Relaxed structures from a DFT study of Sb on Ru's site at the coherent twin boundary on (10-12) in Ru (P63/mmc)

They can include metastable forms and reference structures, such as a clean host or a free molecule. Learned potentials proposed many of the starting structures, and made any amorphous part.

A guest at one site (Ru263Sb), relaxed in r2SCAN:
264
Lattice="8.1128 -6.3332 0 8.1128 6.3332 0 0 0 34.8499" pbc="T T T"
Ru 2.705 -0.399 0.451
Ru 5.409 -0.398 0.454
Ru 8.114 -0.397 0.453
Ru 10.816 -0.397 0.453
Ru 13.521 -0.398 0.454
Ru 8.112 5.934 0.451
Ru 5.408 -4.147 0.971
Ru 8.114 -4.149 0.969
Ru 10.816 -4.149 0.969
Ru 5.409 2.187 0.971
Ru 8.113 2.186 0.972
Ru 10.817 2.186 0.972
Ru 4.054 -2.139 2.009
Ru 6.761 -2.139 2.005
Ru 9.465 -2.134 2.017
Ru 12.169 -2.139 2.005
Ru 6.763 4.194 2.009
Ru 9.465 4.194 2.009
Ru 4.055 0.453 2.547
Ru 6.76 0.458 2.548
Ru 12.169 0.458 2.548
Ru 14.875 0.453 2.547
Ru 1.352 0.46 2.555
Ru 9.465 0.456 2.558
Ru 5.407 -3.861 3.602
Ru 8.114 -3.86 3.607
Ru 10.816 -3.86 3.607
Ru 5.41 2.472 3.602
Ru 8.111 2.473 3.606
Ru 10.819 2.473 3.606
Ru 2.706 -1.27 4.1
Ru 5.408 -1.269 4.096
Ru 8.111 -1.276 4.091
Ru 10.819 -1.276 4.091
Ru 13.521 -1.269 4.096
Ru 8.111 5.063 4.1
Ru 1.352 0.72 5.179
Ru 4.056 0.719 5.18
Ru 6.763 0.721 5.177
Ru 9.465 0.709 5.193
Ru 12.167 0.721 5.177
Ru 14.874 0.719 5.18
Ru 4.054 -3.034 5.714
Ru 6.758 -3.041 5.697
Ru 9.465 -3.029 5.727
Ru 12.172 -3.041 5.697
Ru 6.763 3.299 5.714
Ru 9.465 3.3 5.711
Ru 2.699 -1.032 6.687
Ru 5.4 -1.045 6.668
Ru 8.075 -1.049 6.658
Ru 10.855 -1.049 6.658
Ru 13.53 -1.045 6.668
Ru 8.118 5.301 6.687
Ru 8.112 -4.66 7.317
Ru 2.705 1.673 7.317
Ru 5.401 1.711 7.328
Ru 8.084 1.732 7.298
Ru 10.846 1.732 7.298
Ru 13.529 1.711 7.328
Ru 9.465 -2.836 8.64
Ru 4.066 -2.732 8.64
Ru 6.777 -2.745 8.64
Ru 12.153 -2.745 8.64
Ru 1.352 -0.161 8.64
Ru 4.076 -0.157 8.64
Ru 6.649 -0.151 8.64
Ru 12.281 -0.151 8.64
Ru 14.854 -0.157 8.64
Sb 9.465 -0.119 8.64
Ru 6.752 3.602 8.64
Ru 9.465 3.606 8.64
Ru 8.112 -4.66 9.962
Ru 2.705 1.673 9.962
Ru 5.401 1.711 9.951
Ru 8.084 1.732 9.982
Ru 10.846 1.732 9.982
Ru 13.529 1.711 9.951
Ru 2.699 -1.032 10.592
Ru 5.4 -1.045 10.612
Ru 8.075 -1.049 10.621
Ru 10.855 -1.049 10.621
Ru 13.53 -1.045 10.612
Ru 8.118 5.301 10.592
Ru 4.054 -3.034 11.565
Ru 6.758 -3.041 11.582
Ru 9.465 -3.029 11.553
Ru 12.172 -3.041 11.582
Ru 6.763 3.299 11.565
Ru 9.465 3.3 11.568
Ru 1.352 0.72 12.1
Ru 4.056 0.719 12.1
Ru 6.763 0.721 12.103
Ru 9.465 0.709 12.086
Ru 12.167 0.721 12.103
Ru 14.874 0.719 12.1
Ru 2.706 -1.27 13.179
Ru 5.408 -1.269 13.184
Ru 8.111 -1.276 13.188
Ru 10.819 -1.276 13.188
Ru 13.521 -1.269 13.184
Ru 8.111 5.063 13.179
Ru 5.407 -3.861 13.677
Ru 8.114 -3.86 13.672
Ru 10.816 -3.86 13.672
Ru 5.41 2.472 13.677
Ru 8.111 2.473 13.674
Ru 10.819 2.473 13.674
Ru 1.352 0.46 14.724
Ru 4.055 0.453 14.732
Ru 6.76 0.458 14.732
Ru 9.465 0.456 14.721
Ru 12.169 0.458 14.732
Ru 14.875 0.453 14.732
Ru 4.054 -2.139 15.27
Ru 6.761 -2.139 15.274
Ru 9.465 -2.134 15.262
Ru 12.169 -2.139 15.274
Ru 6.763 4.194 15.27
Ru 9.465 4.194 15.27
Ru 5.408 -4.147 16.308
Ru 8.114 -4.149 16.311
Ru 10.816 -4.149 16.311
Ru 5.409 2.187 16.308
Ru 8.113 2.186 16.307
Ru 10.817 2.186 16.307
Ru 2.705 -0.399 16.828
Ru 5.409 -0.398 16.826
Ru 8.114 -0.397 16.826
Ru 10.816 -0.397 16.826
Ru 13.521 -0.398 16.826
Ru 8.112 5.934 16.828
Ru 4.056 -2.419 17.893
Ru 6.761 -2.416 17.893
Ru 9.465 -2.419 17.889
Ru 12.169 -2.416 17.893
Ru 6.761 3.915 17.893
Ru 9.465 3.919 17.89
Ru 6.761 -5.001 18.411
Ru 9.465 -5.003 18.411
Ru 4.056 1.332 18.411
Ru 6.762 1.332 18.41
Ru 9.465 1.333 18.411
Ru 12.168 1.332 18.41
Ru 2.705 -0.677 19.449
Ru 5.409 -0.677 19.448
Ru 8.113 -0.677 19.448
Ru 10.817 -0.677 19.448
Ru 13.521 -0.677 19.448
Ru 8.113 5.656 19.449
Ru 5.408 -3.271 19.988
Ru 8.113 -3.27 19.988
Ru 10.817 -3.27 19.988
Ru 5.409 3.063 19.988
Ru 8.113 3.063 19.987
Ru 10.816 3.063 19.987
Ru 1.352 1.044 21.046
Ru 4.057 1.046 21.044
Ru 6.761 1.044 21.045
Ru 9.465 1.044 21.046
Ru 12.169 1.044 21.045
Ru 14.873 1.046 21.044
Ru 4.056 -1.544 21.539
Ru 6.761 -1.544 21.538
Ru 9.465 -1.545 21.538
Ru 12.169 -1.544 21.538
Ru 6.761 4.789 21.539
Ru 9.465 4.789 21.538
Ru 5.409 -3.534 22.617
Ru 8.113 -3.535 22.617
Ru 10.817 -3.535 22.617
Ru 5.409 2.799 22.617
Ru 8.112 2.798 22.617
Ru 10.817 2.798 22.617
Ru 8.112 -6.116 23.148
Ru 2.705 0.217 23.148
Ru 5.408 0.217 23.148
Ru 8.113 0.217 23.148
Ru 10.817 0.217 23.148
Ru 13.522 0.217 23.148
Ru 4.057 -1.78 24.116
Ru 6.761 -1.78 24.116
Ru 9.465 -1.779 24.115
Ru 12.169 -1.78 24.116
Ru 6.76 4.553 24.116
Ru 9.465 4.553 24.116
Ru 6.761 -4.509 24.756
Ru 9.465 -4.51 24.756
Ru 4.056 1.824 24.756
Ru 6.761 1.822 24.757
Ru 9.465 1.825 24.756
Ru 12.169 1.822 24.757
Ru 5.408 -2.658 26.065
Ru 8.114 -2.658 26.065
Ru 10.816 -2.658 26.065
Ru 2.704 -0.068 26.065
Ru 5.408 -0.069 26.065
Ru 8.113 -0.068 26.065
Ru 10.817 -0.068 26.065
Ru 13.522 -0.069 26.065
Ru 5.409 3.675 26.065
Ru 8.112 3.675 26.065
Ru 10.818 3.675 26.065
Ru 8.113 6.265 26.065
Ru 6.761 -4.509 27.373
Ru 9.465 -4.51 27.373
Ru 4.056 1.824 27.373
Ru 6.761 1.822 27.372
Ru 9.465 1.825 27.374
Ru 12.169 1.822 27.372
Ru 4.057 -1.78 28.014
Ru 6.761 -1.78 28.013
Ru 9.465 -1.779 28.014
Ru 12.169 -1.78 28.013
Ru 6.76 4.553 28.014
Ru 9.465 4.553 28.013
Ru 8.112 -6.116 28.981
Ru 2.705 0.217 28.981
Ru 5.408 0.217 28.982
Ru 8.113 0.217 28.981
Ru 10.817 0.217 28.981
Ru 13.522 0.217 28.982
Ru 5.409 -3.534 29.512
Ru 8.113 -3.535 29.513
Ru 10.817 -3.535 29.513
Ru 5.409 2.799 29.512
Ru 8.112 2.798 29.512
Ru 10.817 2.798 29.512
Ru 4.056 -1.544 30.59
Ru 6.761 -1.544 30.591
Ru 9.465 -1.545 30.591
Ru 12.169 -1.544 30.591
Ru 6.761 4.789 30.59
Ru 9.465 4.789 30.591
Ru 1.352 1.044 31.084
Ru 4.057 1.046 31.085
Ru 6.761 1.044 31.085
Ru 9.465 1.044 31.084
Ru 12.169 1.044 31.085
Ru 14.873 1.046 31.085
Ru 5.408 -3.271 32.141
Ru 8.113 -3.27 32.141
Ru 10.817 -3.27 32.141
Ru 5.409 3.063 32.141
Ru 8.113 3.063 32.142
Ru 10.816 3.063 32.142
Ru 2.705 -0.677 32.68
Ru 5.409 -0.677 32.681
Ru 8.113 -0.677 32.681
Ru 10.817 -0.677 32.681
Ru 13.521 -0.677 32.681
Ru 8.113 5.656 32.68
Ru 6.761 -5.001 33.718
Ru 9.465 -5.003 33.718
Ru 4.056 1.332 33.718
Ru 6.762 1.332 33.719
Ru 9.465 1.333 33.718
Ru 12.168 1.332 33.719
Ru 4.056 -2.419 34.236
Ru 6.761 -2.416 34.237
Ru 9.465 -2.419 34.24
Ru 12.169 -2.416 34.237
Ru 6.761 3.915 34.236
Ru 9.465 3.919 34.239

A guest at one site (Ru263Sb), relaxed in r2SCAN:
264
Lattice="8.1128 -6.3332 0 8.1128 6.3332 0 0 0 34.8499" pbc="T T T"
Ru 2.705 -0.402 0.445
Ru 5.408 -0.396 0.449
Ru 13.522 -0.396 0.449
Ru 8.112 5.931 0.445
Ru 8.111 -0.396 0.45
Ru 10.819 -0.396 0.45
Ru 5.409 -4.145 0.968
Ru 8.112 -4.149 0.96
Ru 10.818 -4.149 0.96
Ru 5.408 2.188 0.968
Ru 8.113 2.185 0.965
Ru 10.817 2.185 0.965
Ru 4.056 -2.139 2.004
Ru 6.759 -2.135 2.001
Ru 9.465 -2.142 1.999
Ru 12.17 -2.135 2.001
Ru 6.761 4.194 2.004
Ru 9.465 4.199 2.01
Ru 1.352 0.457 2.542
Ru 4.058 0.457 2.549
Ru 6.758 0.459 2.546
Ru 9.465 0.458 2.546
Ru 12.172 0.459 2.546
Ru 14.872 0.457 2.549
Ru 5.409 -3.861 3.601
Ru 8.108 -3.863 3.583
Ru 10.822 -3.863 3.583
Ru 5.409 2.473 3.601
Ru 8.112 2.475 3.602
Ru 10.818 2.475 3.602
Ru 2.706 -1.272 4.096
Ru 5.411 -1.273 4.098
Ru 8.11 -1.269 4.084
Ru 10.82 -1.269 4.084
Ru 13.519 -1.273 4.098
Ru 8.111 5.062 4.096
Ru 1.352 0.732 5.17
Ru 4.066 0.721 5.166
Ru 6.767 0.718 5.181
Ru 9.465 0.723 5.176
Ru 12.163 0.718 5.181
Ru 14.864 0.721 5.166
Ru 9.465 -3.025 5.649
Ru 4.059 -3.034 5.71
Ru 6.767 -3.031 5.702
Ru 12.163 -3.031 5.702
Ru 6.758 3.299 5.71
Ru 9.465 3.307 5.711
Ru 2.702 -1.044 6.681
Ru 5.413 -1.042 6.684
Ru 8.085 -0.997 6.652
Ru 10.845 -0.997 6.652
Ru 13.517 -1.042 6.684
Ru 8.115 5.289 6.681
Ru 8.081 -4.731 7.238
Ru 2.736 1.602 7.238
Ru 5.395 1.701 7.325
Ru 8.121 1.707 7.327
Ru 10.809 1.707 7.327
Ru 13.535 1.701 7.325
Ru 4.071 -2.755 8.64
Sb 9.465 -2.793 8.64
Ru 6.74 -2.715 8.64
Ru 12.19 -2.715 8.64
Ru 1.352 -0.162 8.64
Ru 4.059 -0.174 8.64
Ru 9.465 -0.159 8.64
Ru 14.871 -0.174 8.64
Ru 6.759 -0.128 8.64
Ru 12.171 -0.128 8.64
Ru 6.746 3.578 8.64
Ru 9.465 3.597 8.64
Ru 8.081 -4.731 10.042
Ru 2.736 1.602 10.042
Ru 5.395 1.701 9.954
Ru 8.121 1.707 9.952
Ru 10.809 1.707 9.952
Ru 13.535 1.701 9.954
Ru 2.702 -1.044 10.598
Ru 5.413 -1.042 10.595
Ru 8.085 -0.997 10.628
Ru 10.845 -0.997 10.628
Ru 13.517 -1.042 10.595
Ru 8.115 5.289 10.598
Ru 4.059 -3.034 11.569
Ru 6.767 -3.031 11.578
Ru 9.465 -3.025 11.63
Ru 12.163 -3.031 11.578
Ru 6.758 3.299 11.569
Ru 9.465 3.307 11.569
Ru 1.352 0.732 12.109
Ru 4.066 0.721 12.113
Ru 6.767 0.718 12.098
Ru 9.465 0.723 12.103
Ru 12.163 0.718 12.098
Ru 14.864 0.721 12.113
Ru 2.706 -1.272 13.183
Ru 5.411 -1.273 13.181
Ru 8.11 -1.269 13.195
Ru 10.82 -1.269 13.195
Ru 13.519 -1.273 13.181
Ru 8.111 5.062 13.183
Ru 5.409 -3.861 13.678
Ru 8.108 -3.863 13.696
Ru 10.822 -3.863 13.696
Ru 5.409 2.473 13.678
Ru 8.112 2.475 13.677
Ru 10.818 2.475 13.677
Ru 1.352 0.457 14.737
Ru 4.058 0.457 14.73
Ru 6.758 0.459 14.734
Ru 9.465 0.458 14.733
Ru 12.172 0.459 14.734
Ru 14.872 0.457 14.73
Ru 4.056 -2.139 15.275
Ru 6.759 -2.135 15.278
Ru 9.465 -2.142 15.28
Ru 12.17 -2.135 15.278
Ru 6.761 4.194 15.275
Ru 9.465 4.199 15.269
Ru 5.409 -4.145 16.311
Ru 8.112 -4.149 16.319
Ru 10.818 -4.149 16.319
Ru 5.408 2.188 16.311
Ru 8.113 2.185 16.315
Ru 10.817 2.185 16.315
Ru 2.705 -0.402 16.835
Ru 5.408 -0.396 16.83
Ru 8.111 -0.396 16.829
Ru 10.819 -0.396 16.829
Ru 13.522 -0.396 16.83
Ru 8.112 5.931 16.835
Ru 4.057 -2.416 17.894
Ru 6.76 -2.416 17.898
Ru 9.465 -2.416 17.897
Ru 12.17 -2.416 17.898
Ru 6.76 3.917 17.894
Ru 9.465 3.917 17.895
Ru 6.76 -5 18.415
Ru 9.465 -5.003 18.417
Ru 4.057 1.333 18.415
Ru 6.76 1.333 18.414
Ru 9.465 1.336 18.412
Ru 12.17 1.333 18.414
Ru 2.705 -0.677 19.453
Ru 5.408 -0.677 19.452
Ru 8.113 -0.676 19.452
Ru 10.817 -0.676 19.452
Ru 13.522 -0.677 19.452
Ru 8.112 5.656 19.453
Ru 5.409 -3.27 19.992
Ru 8.113 -3.27 19.992
Ru 10.817 -3.27 19.992
Ru 5.408 3.063 19.992
Ru 8.113 3.063 19.991
Ru 10.817 3.063 19.991
Ru 1.352 1.046 21.048
Ru 4.056 1.045 21.048
Ru 6.761 1.046 21.046
Ru 9.465 1.046 21.047
Ru 12.169 1.046 21.046
Ru 14.874 1.045 21.048
Ru 4.057 -1.544 21.541
Ru 6.761 -1.544 21.542
Ru 9.465 -1.544 21.542
Ru 12.169 -1.544 21.542
Ru 6.76 4.789 21.541
Ru 9.465 4.789 21.541
Ru 5.408 -3.534 22.62
Ru 8.113 -3.534 22.619
Ru 10.817 -3.534 22.619
Ru 5.409 2.799 22.62
Ru 8.112 2.799 22.619
Ru 10.818 2.799 22.619
Ru 8.113 -6.115 23.15
Ru 2.704 0.218 23.15
Ru 5.409 0.218 23.15
Ru 8.113 0.217 23.15
Ru 10.817 0.217 23.15
Ru 13.521 0.218 23.15
Ru 4.056 -1.779 24.117
Ru 6.761 -1.778 24.117
Ru 9.465 -1.778 24.118
Ru 12.169 -1.778 24.117
Ru 6.761 4.554 24.117
Ru 9.465 4.554 24.117
Ru 6.761 -4.51 24.757
Ru 9.465 -4.509 24.756
Ru 4.057 1.824 24.757
Ru 6.761 1.825 24.756
Ru 9.465 1.824 24.757
Ru 12.169 1.825 24.756
Ru 5.409 -2.658 26.065
Ru 8.112 -2.658 26.065
Ru 10.818 -2.658 26.065
Ru 2.704 -0.069 26.065
Ru 5.409 -0.069 26.065
Ru 8.113 -0.069 26.065
Ru 10.817 -0.069 26.065
Ru 13.521 -0.069 26.065
Ru 5.408 3.676 26.065
Ru 8.113 3.676 26.065
Ru 10.817 3.676 26.065
Ru 8.113 6.264 26.065
Ru 6.761 -4.51 27.372
Ru 9.465 -4.509 27.373
Ru 4.057 1.824 27.372
Ru 6.761 1.825 27.373
Ru 9.465 1.824 27.372
Ru 12.169 1.825 27.373
Ru 4.056 -1.779 28.012
Ru 6.761 -1.778 28.012
Ru 9.465 -1.778 28.011
Ru 12.169 -1.778 28.012
Ru 6.761 4.554 28.012
Ru 9.465 4.554 28.012
Ru 8.113 -6.115 28.979
Ru 2.704 0.218 28.979
Ru 5.409 0.218 28.979
Ru 8.113 0.217 28.979
Ru 10.817 0.217 28.979
Ru 13.521 0.218 28.979
Ru 5.408 -3.534 29.509
Ru 8.113 -3.534 29.51
Ru 10.817 -3.534 29.51
Ru 5.409 2.799 29.509
Ru 8.112 2.799 29.51
Ru 10.818 2.799 29.51
Ru 4.057 -1.544 30.588
Ru 6.761 -1.544 30.588
Ru 9.465 -1.544 30.587
Ru 12.169 -1.544 30.588
Ru 6.76 4.789 30.588
Ru 9.465 4.789 30.588
Ru 1.352 1.046 31.081
Ru 4.056 1.045 31.081
Ru 6.761 1.046 31.083
Ru 9.465 1.046 31.082
Ru 12.169 1.046 31.083
Ru 14.874 1.045 31.081
Ru 5.409 -3.27 32.137
Ru 8.113 -3.27 32.137
Ru 10.817 -3.27 32.137
Ru 5.408 3.063 32.137
Ru 8.113 3.063 32.139
Ru 10.817 3.063 32.139
Ru 2.705 -0.677 32.676
Ru 5.408 -0.677 32.677
Ru 8.113 -0.676 32.677
Ru 10.817 -0.676 32.677
Ru 13.522 -0.677 32.677
Ru 8.112 5.656 32.676
Ru 6.76 -5 33.714
Ru 9.465 -5.003 33.712
Ru 4.057 1.333 33.714
Ru 6.76 1.333 33.715
Ru 9.465 1.336 33.718
Ru 12.17 1.333 33.715
Ru 4.057 -2.416 34.235
Ru 6.76 -2.416 34.231
Ru 9.465 -2.416 34.233
Ru 12.17 -2.416 34.231
Ru 6.76 3.917 34.235
Ru 9.465 3.917 34.235

A guest at one site (Ru263Sb), relaxed in r2SCAN:
264
Lattice="8.1128 -6.3332 0 8.1128 6.3332 0 0 0 34.8499" pbc="T T T"
Ru 2.706 -0.41 0.446
Ru 13.52 -0.41 0.446
Ru 5.408 -0.408 0.451
Ru 8.113 -0.408 0.451
Ru 10.817 -0.408 0.451
Ru 8.113 5.927 0.452
Ru 5.409 -4.156 0.962
Ru 8.113 -4.158 0.966
Ru 10.817 -4.156 0.962
Ru 5.409 2.173 0.967
Ru 8.113 2.18 0.974
Ru 10.816 2.173 0.967
Ru 4.059 -2.15 1.999
Ru 6.761 -2.148 2.008
Ru 9.465 -2.148 2.008
Ru 12.167 -2.15 1.999
Ru 6.761 4.184 2.004
Ru 9.465 4.184 2.004
Ru 1.352 0.442 2.537
Ru 4.06 0.447 2.548
Ru 6.757 0.445 2.544
Ru 9.469 0.445 2.544
Ru 12.166 0.447 2.548
Ru 14.874 0.442 2.537
Ru 5.404 -3.878 3.589
Ru 8.113 -3.875 3.589
Ru 10.822 -3.878 3.589
Ru 5.408 2.464 3.609
Ru 8.113 2.456 3.601
Ru 10.817 2.464 3.609
Ru 2.71 -1.288 4.089
Ru 5.41 -1.288 4.111
Ru 8.113 -1.282 4.108
Ru 10.816 -1.288 4.111
Ru 13.516 -1.288 4.089
Ru 8.113 5.043 4.108
Ru 1.366 0.673 5.144
Ru 14.86 0.673 5.144
Ru 4.059 0.707 5.178
Ru 6.762 0.706 5.186
Ru 9.463 0.706 5.186
Ru 12.166 0.707 5.178
Ru 4.063 -3.036 5.707
Ru 6.732 -3.003 5.657
Ru 9.493 -3.003 5.657
Ru 12.162 -3.036 5.707
Ru 6.76 3.281 5.697
Ru 9.465 3.281 5.697
Ru 2.708 -1.046 6.671
Ru 5.413 -1.033 6.705
Ru 8.113 -1.032 6.691
Ru 10.813 -1.033 6.705
Ru 13.517 -1.046 6.671
Ru 8.113 5.235 6.68
Sb 8.113 -4.546 7.336
Ru 2.774 1.699 7.338
Ru 5.39 1.701 7.332
Ru 8.113 1.714 7.341
Ru 10.835 1.701 7.332
Ru 13.451 1.699 7.338
Ru 1.391 -0.159 8.639
Ru 4.035 -0.166 8.644
Ru 12.19 -0.166 8.644
Ru 14.835 -0.159 8.639
Ru 6.781 -0.117 8.642
Ru 9.444 -0.117 8.642
Ru 4.041 -2.754 8.653
Ru 12.185 -2.754 8.653
Ru 6.763 3.581 8.658
Ru 9.463 3.581 8.658
Ru 6.712 -2.654 8.772
Ru 9.514 -2.654 8.772
Ru 2.71 1.693 9.969
Ru 5.407 1.692 9.966
Ru 8.113 1.711 9.961
Ru 10.819 1.692 9.966
Ru 13.516 1.693 9.969
Ru 8.113 -4.692 10.053
Ru 2.704 -1.025 10.608
Ru 5.421 -1.017 10.596
Ru 8.113 -1.031 10.593
Ru 10.805 -1.017 10.596
Ru 13.522 -1.025 10.608
Ru 8.113 5.322 10.583
Ru 4.058 -3.018 11.569
Ru 6.756 -3.018 11.569
Ru 9.469 -3.018 11.569
Ru 12.167 -3.018 11.569
Ru 6.761 3.316 11.563
Ru 9.465 3.316 11.563
Ru 1.359 0.724 12.122
Ru 4.053 0.734 12.101
Ru 6.758 0.736 12.109
Ru 9.468 0.736 12.109
Ru 12.173 0.734 12.101
Ru 14.867 0.724 12.122
Ru 2.705 -1.259 13.178
Ru 5.407 -1.258 13.175
Ru 8.113 -1.261 13.172
Ru 10.819 -1.258 13.175
Ru 13.52 -1.259 13.178
Ru 8.113 5.065 13.181
Ru 8.113 -3.853 13.679
Ru 5.408 -3.847 13.677
Ru 10.818 -3.847 13.677
Ru 5.41 2.481 13.671
Ru 8.113 2.489 13.667
Ru 10.816 2.481 13.671
Ru 1.353 0.463 14.736
Ru 4.057 0.462 14.732
Ru 6.761 0.463 14.73
Ru 9.464 0.463 14.73
Ru 12.168 0.462 14.732
Ru 14.872 0.463 14.736
Ru 4.057 -2.13 15.27
Ru 6.761 -2.131 15.269
Ru 9.465 -2.131 15.269
Ru 12.169 -2.13 15.27
Ru 6.761 4.202 15.273
Ru 9.464 4.202 15.273
Ru 5.409 -4.139 16.309
Ru 8.113 -4.139 16.308
Ru 10.817 -4.139 16.309
Ru 5.409 2.195 16.305
Ru 8.113 2.19 16.311
Ru 10.817 2.195 16.305
Ru 2.704 -0.39 16.826
Ru 5.409 -0.391 16.826
Ru 8.113 -0.387 16.823
Ru 10.817 -0.391 16.826
Ru 13.521 -0.39 16.826
Ru 8.113 5.94 16.829
Ru 4.056 -2.412 17.892
Ru 6.761 -2.411 17.89
Ru 9.465 -2.411 17.89
Ru 12.17 -2.412 17.892
Ru 6.76 3.922 17.891
Ru 9.465 3.922 17.891
Ru 6.761 -4.996 18.411
Ru 9.465 -4.996 18.411
Ru 4.057 1.337 18.411
Ru 6.76 1.336 18.41
Ru 9.466 1.336 18.41
Ru 12.168 1.337 18.411
Ru 2.704 -0.672 19.449
Ru 5.409 -0.672 19.446
Ru 8.113 -0.672 19.448
Ru 10.817 -0.672 19.446
Ru 13.521 -0.672 19.449
Ru 8.113 5.661 19.448
Ru 5.409 -3.266 19.988
Ru 8.113 -3.265 19.986
Ru 10.817 -3.266 19.988
Ru 5.408 3.068 19.987
Ru 8.113 3.067 19.988
Ru 10.818 3.068 19.987
Ru 1.352 1.048 21.044
Ru 4.056 1.049 21.044
Ru 6.76 1.049 21.044
Ru 9.465 1.049 21.044
Ru 12.169 1.049 21.044
Ru 14.874 1.048 21.044
Ru 4.057 -1.541 21.538
Ru 6.761 -1.542 21.538
Ru 9.465 -1.542 21.538
Ru 12.169 -1.541 21.538
Ru 6.761 4.792 21.538
Ru 9.465 4.792 21.538
Ru 5.408 -3.531 22.615
Ru 8.113 -3.532 22.616
Ru 10.817 -3.531 22.615
Ru 5.408 2.801 22.616
Ru 8.113 2.801 22.615
Ru 10.817 2.801 22.616
Ru 8.113 -6.113 23.145
Ru 2.704 0.219 23.147
Ru 5.409 0.22 23.145
Ru 8.113 0.219 23.146
Ru 10.817 0.22 23.145
Ru 13.522 0.219 23.147
Ru 4.056 -1.777 24.115
Ru 6.761 -1.778 24.114
Ru 9.465 -1.778 24.114
Ru 12.169 -1.777 24.115
Ru 6.761 4.556 24.115
Ru 9.465 4.556 24.115
Ru 6.761 -4.511 24.755
Ru 9.465 -4.511 24.755
Ru 4.056 1.823 24.755
Ru 6.761 1.822 24.754
Ru 9.465 1.822 24.754
Ru 12.169 1.823 24.755
Ru 5.409 -2.66 26.061
Ru 8.113 -2.659 26.061
Ru 10.817 -2.66 26.061
Ru 2.704 -0.071 26.061
Ru 5.408 -0.071 26.064
Ru 8.113 -0.071 26.061
Ru 10.817 -0.071 26.064
Ru 13.521 -0.071 26.061
Ru 5.409 3.673 26.061
Ru 8.113 3.673 26.062
Ru 10.817 3.673 26.061
Ru 8.113 6.262 26.065
Ru 6.761 -4.511 27.371
Ru 9.465 -4.511 27.371
Ru 4.056 1.821 27.371
Ru 6.761 1.821 27.371
Ru 9.465 1.821 27.371
Ru 12.169 1.821 27.371
Ru 4.056 -1.785 28.01
Ru 6.761 -1.785 28.011
Ru 9.465 -1.785 28.011
Ru 12.169 -1.785 28.01
Ru 6.761 4.549 28.011
Ru 9.465 4.549 28.011
Ru 8.113 -6.122 28.977
Ru 2.704 0.213 28.978
Ru 5.409 0.211 28.976
Ru 8.113 0.212 28.979
Ru 10.817 0.211 28.976
Ru 13.521 0.213 28.978
Ru 5.409 -3.541 29.509
Ru 8.113 -3.541 29.508
Ru 10.817 -3.541 29.509
Ru 5.408 2.793 29.509
Ru 8.113 2.792 29.508
Ru 10.817 2.793 29.509
Ru 4.057 -1.551 30.587
Ru 6.761 -1.551 30.588
Ru 9.464 -1.551 30.588
Ru 12.169 -1.551 30.587
Ru 6.761 4.782 30.586
Ru 9.465 4.782 30.586
Ru 1.353 1.037 31.081
Ru 4.057 1.038 31.081
Ru 6.76 1.037 31.081
Ru 9.465 1.037 31.081
Ru 12.169 1.038 31.081
Ru 14.873 1.037 31.081
Ru 5.409 -3.277 32.139
Ru 8.113 -3.277 32.137
Ru 10.817 -3.277 32.139
Ru 5.408 3.055 32.137
Ru 8.113 3.055 32.138
Ru 10.817 3.055 32.137
Ru 2.703 -0.685 32.676
Ru 5.409 -0.686 32.678
Ru 8.113 -0.681 32.68
Ru 10.816 -0.686 32.678
Ru 13.522 -0.685 32.676
Ru 8.113 5.647 32.677
Ru 6.762 -5.011 33.713
Ru 9.464 -5.011 33.713
Ru 4.057 1.322 33.714
Ru 6.761 1.322 33.713
Ru 9.465 1.322 33.713
Ru 12.169 1.322 33.714
Ru 4.057 -2.428 34.232
Ru 6.76 -2.427 34.235
Ru 9.465 -2.427 34.235
Ru 12.169 -2.428 34.232
Ru 6.761 3.905 34.232
Ru 9.465 3.905 34.232
